Relaxed structures from a DFT study of N2H4 adsorbed on amorphous SiO2 with 4.1 OH per nm²

They can include metastable forms and reference structures, such as a clean host or a free molecule. Learned potentials proposed many of the starting structures, and made any amorphous part.

A slab (H16N2O60Si29), relaxed in r2SCAN+rVV10 with the first 34 atoms held:
107
Lattice="12.0481 0 0 -0.1842 12.0409 0 0 0 28" pbc="T T F"
H 6.495 8.504 5
H 1.397 2.37 5.221
H 5.891 4.253 5.189
H 11.44 11.547 5.236
O 0.269 11.591 5.618
O 0.771 2.226 5.933
O 8.161 3.645 6.092
H 10.633 4.226 6.212
Si 6.606 3.958 6.436
Si 6.571 8.685 6.449
Si 0.771 0.764 6.654
O 7.192 10.182 6.744
H 2.94 4.14 6.884
Si 9.444 3.98 7.027
O 5.941 2.668 7.147
O 7.549 7.546 7.092
O 5.076 8.57 7.086
O 2.237 0.405 7.21
O 6.488 5.182 7.481
O 9.145 0.083 7.704
O 11.695 0.874 7.784
O 9.067 5.368 7.81
O 3.884 10.753 7.875
O 9.703 2.679 7.951
Si 7.654 6.183 7.968
Si 7.948 10.878 8
Si 3.326 0.06 8.346
Si 10.2 1.178 8.301
Si 4.285 9.267 8.312
O 8.806 9.659 8.647
O 2.967 8.441 8.835
O 6.863 11.426 9.101
O 5.329 9.28 9.562
O 2.308 11.819 9.685
Si 3.028 4.296 8.329
O 3.035 5.892 8.451
O 4.471 1.164 8.661
Si 5.374 2.51 8.671
O 4.392 3.743 8.992
O 1.817 3.6 9.16
O 7.315 6.417 9.534
Si 2.861 7.017 9.566
O 6.538 2.613 9.81
O 10.354 1.091 9.903
Si 9.198 9.462 10.211
O 1.415 6.767 10.259
O 11.728 3.271 10.548
O 10.69 9.978 10.477
O 4.137 7.029 10.578
Si 1.294 3.312 10.663
O 9.002 7.948 10.707
Si 7.111 11.482 10.706
O 9.049 3.168 10.795
Si 10.457 2.349 10.927
Si 4.964 8.402 10.912
O 7.974 0.851 11.04
Si 7.613 2.423 11.017
Si 7.655 7.076 10.965
Si 2.002 0.275 11.14
O 8.177 10.346 11.098
O 1.937 1.916 11.236
O 0.325 11.784 11.362
O 6.409 7.996 11.491
O 1.673 4.567 11.662
Si 1.162 6.129 11.731
O 5.869 11.321 11.729
O 3.968 9.26 11.846
Si 11.418 10.566 11.794
O 7.935 6.039 12.164
O 11.691 6.176 12.302
O 0.242 9.32 12.343
O 2.754 11.623 12.273
O 10.761 1.818 12.418
O 7.125 2.747 12.523
O 1.956 7.167 12.708
O 10.327 11.203 12.827
Si 3.368 10.273 12.957
Si 1.163 8.453 13.361
Si 5.961 11.27 13.382
Si 10.331 0.661 13.484
H 8.02 10.386 13.523
H 0.674 2.714 13.685
Si 8.24 6.445 13.725
O 9.686 7.209 13.737
O 8.783 0.972 13.822
Si 11.175 6.607 13.812
Si 7.403 1.852 13.882
O 2.284 9.488 13.88
O 7.127 10.239 13.86
O 4.569 10.685 13.936
O 6.256 0.716 13.962
H 7.007 8.292 14.156
H 1.867 3.687 14.258
N 0.913 3.376 14.418
O 7.09 7.351 14.375
O 0.132 7.761 14.404
H 11.832 4.578 14.546
O 8.4 5.09 14.613
O 11.14 5.287 14.75
O 11.301 0.665 14.752
H 9.332 4.923 14.852
H 7.579 3.7 15.069
H 11.664 1.453 15.224
O 7.296 2.77 15.181
N 0.761 2.706 15.678
H 1.614 2.225 15.948
H 0.555 3.407 16.38

A slab (H16N2O60Si29), relaxed in r2SCAN+rVV10 with the first 34 atoms held:
107
Lattice="12.0481 0 0 -0.1842 12.0409 0 0 0 28" pbc="T T F"
H 6.495 8.504 5
H 1.397 2.37 5.221
H 5.891 4.253 5.189
H 11.44 11.547 5.236
O 0.269 11.591 5.618
O 0.771 2.226 5.933
O 8.161 3.645 6.092
H 10.633 4.226 6.212
Si 6.606 3.958 6.436
Si 6.571 8.685 6.449
Si 0.771 0.764 6.654
O 7.192 10.182 6.744
H 2.94 4.14 6.884
Si 9.444 3.98 7.027
O 5.941 2.668 7.147
O 7.549 7.546 7.092
O 5.076 8.57 7.086
O 2.237 0.405 7.21
O 6.488 5.182 7.481
O 9.145 0.083 7.704
O 11.695 0.874 7.784
O 9.067 5.368 7.81
O 3.884 10.753 7.875
O 9.703 2.679 7.951
Si 7.654 6.183 7.968
Si 7.948 10.878 8
Si 3.326 0.06 8.346
Si 10.2 1.178 8.301
Si 4.285 9.267 8.312
O 8.806 9.659 8.647
O 2.967 8.441 8.835
O 6.863 11.426 9.101
O 5.329 9.28 9.562
O 2.308 11.819 9.685
Si 3.028 4.296 8.329
O 3.034 5.892 8.452
O 4.471 1.164 8.661
Si 5.374 2.51 8.671
O 4.392 3.743 8.992
O 1.817 3.601 9.16
O 7.315 6.417 9.534
Si 2.861 7.017 9.567
O 6.538 2.613 9.809
O 10.354 1.091 9.903
Si 9.198 9.462 10.211
O 1.415 6.768 10.26
O 11.728 3.272 10.548
O 10.69 9.978 10.477
O 4.137 7.029 10.579
Si 1.294 3.312 10.663
O 9.002 7.948 10.707
Si 7.112 11.483 10.706
O 9.049 3.169 10.794
Si 10.457 2.349 10.927
Si 4.964 8.402 10.912
O 7.973 0.852 11.039
Si 7.613 2.424 11.017
Si 7.655 7.077 10.965
Si 2.002 0.275 11.14
O 8.177 10.347 11.098
O 1.938 1.917 11.235
O 0.325 11.784 11.362
O 6.409 7.996 11.491
O 1.672 4.567 11.662
Si 1.161 6.129 11.732
O 5.869 11.321 11.73
O 3.968 9.26 11.846
Si 11.418 10.566 11.793
O 7.935 6.039 12.164
O 11.691 6.176 12.304
O 0.242 9.321 12.343
O 2.754 11.623 12.273
O 10.761 1.819 12.418
O 7.124 2.748 12.523
O 1.956 7.168 12.709
O 10.327 11.204 12.827
Si 3.368 10.274 12.957
Si 1.163 8.454 13.362
Si 5.961 11.27 13.382
Si 10.33 0.662 13.484
H 8.02 10.387 13.525
H 0.671 2.721 13.693
Si 8.24 6.446 13.725
O 9.686 7.211 13.737
O 8.782 0.973 13.821
Si 11.175 6.608 13.813
Si 7.402 1.853 13.882
O 2.284 9.489 13.88
O 7.127 10.24 13.861
O 4.569 10.685 13.936
O 6.255 0.717 13.962
H 7.008 8.293 14.156
H 1.866 3.69 14.27
N 0.911 3.38 14.429
O 7.09 7.352 14.375
O 0.131 7.762 14.404
H 11.832 4.581 14.554
O 8.4 5.091 14.613
O 11.299 0.665 14.753
O 11.139 5.291 14.754
H 9.332 4.926 14.854
H 7.578 3.701 15.069
H 11.659 1.454 15.227
O 7.296 2.771 15.181
N 0.757 2.705 15.686
H 1.608 2.22 15.954
H 0.553 3.404 16.391

A slab (H16N2O60Si29), relaxed in r2SCAN+rVV10 with the first 34 atoms held:
107
Lattice="12.0481 0 0 -0.1842 12.0409 0 0 0 28" pbc="T T F"
H 6.495 8.504 5
H 1.397 2.37 5.221
H 5.891 4.253 5.189
H 11.44 11.547 5.236
O 0.269 11.591 5.618
O 0.771 2.226 5.933
O 8.161 3.645 6.092
H 10.633 4.226 6.212
Si 6.606 3.958 6.436
Si 6.571 8.685 6.449
Si 0.771 0.764 6.654
O 7.192 10.182 6.744
H 2.94 4.14 6.884
Si 9.444 3.98 7.027
O 5.941 2.668 7.147
O 7.549 7.546 7.092
O 5.076 8.57 7.086
O 2.237 0.405 7.21
O 6.488 5.182 7.481
O 9.145 0.083 7.704
O 11.695 0.874 7.784
O 9.067 5.368 7.81
O 3.884 10.753 7.875
O 9.703 2.679 7.951
Si 7.654 6.183 7.968
Si 7.948 10.878 8
Si 3.326 0.06 8.346
Si 10.2 1.178 8.301
Si 4.285 9.267 8.312
O 8.806 9.659 8.647
O 2.967 8.441 8.835
O 6.863 11.426 9.101
O 5.329 9.28 9.562
O 2.308 11.819 9.685
Si 3.031 4.302 8.326
O 3.042 5.898 8.444
O 4.468 1.165 8.66
Si 5.371 2.511 8.67
O 4.392 3.746 8.99
O 1.819 3.612 9.159
O 7.318 6.418 9.535
Si 2.862 7.016 9.565
O 6.527 2.612 9.815
O 10.351 1.093 9.9
Si 9.195 9.47 10.216
O 1.418 6.747 10.26
O 11.724 3.281 10.52
O 10.677 9.998 10.509
O 4.137 7.029 10.579
Si 1.287 3.313 10.655
O 9.003 7.954 10.708
Si 7.109 11.489 10.707
O 9.037 3.184 10.757
Si 10.445 2.369 10.902
Si 4.966 8.402 10.912
O 7.972 0.858 11.04
Si 7.612 2.43 11.013
Si 7.659 7.078 10.966
Si 2.002 0.277 11.139
O 8.171 10.352 11.102
O 1.936 1.919 11.227
O 0.329 11.784 11.376
O 6.409 7.994 11.492
O 1.67 4.552 11.675
Si 1.169 6.12 11.738
O 5.864 11.328 11.729
O 3.97 9.263 11.844
Si 11.409 10.583 11.827
O 7.943 6.042 12.165
O 11.708 6.154 12.329
O 2.759 11.631 12.275
O 10.725 1.85 12.392
O 0.217 9.324 12.379
O 7.145 2.757 12.525
O 1.962 7.177 12.697
O 10.352 11.247 12.88
Si 3.371 10.277 12.954
Si 1.165 8.452 13.367
Si 5.96 11.282 13.381
Si 10.335 0.728 13.497
H 1.496 3.02 13.588
H 8.032 10.45 13.588
Si 8.257 6.442 13.726
O 9.712 7.184 13.743
O 8.776 0.967 13.847
Si 11.199 6.581 13.842
Si 7.403 1.86 13.887
O 2.286 9.492 13.877
O 7.129 10.261 13.868
O 4.57 10.69 13.935
O 6.245 0.733 13.952
H 7.037 8.303 14.147
O 7.118 7.364 14.375
O 0.163 7.735 14.424
N 1.423 2.585 14.501
H 0.048 1.47 14.634
O 8.396 5.085 14.614
H 2.32 2.147 14.697
O 11.28 0.925 14.778
O 11.128 5.286 14.803
H 9.319 4.914 14.88
H 11.913 4.693 14.991
H 7.565 3.706 15.075
O 7.269 2.779 15.184
N 1.137 3.628 15.45
H 1.982 4.127 15.717
H 0.771 3.181 16.284
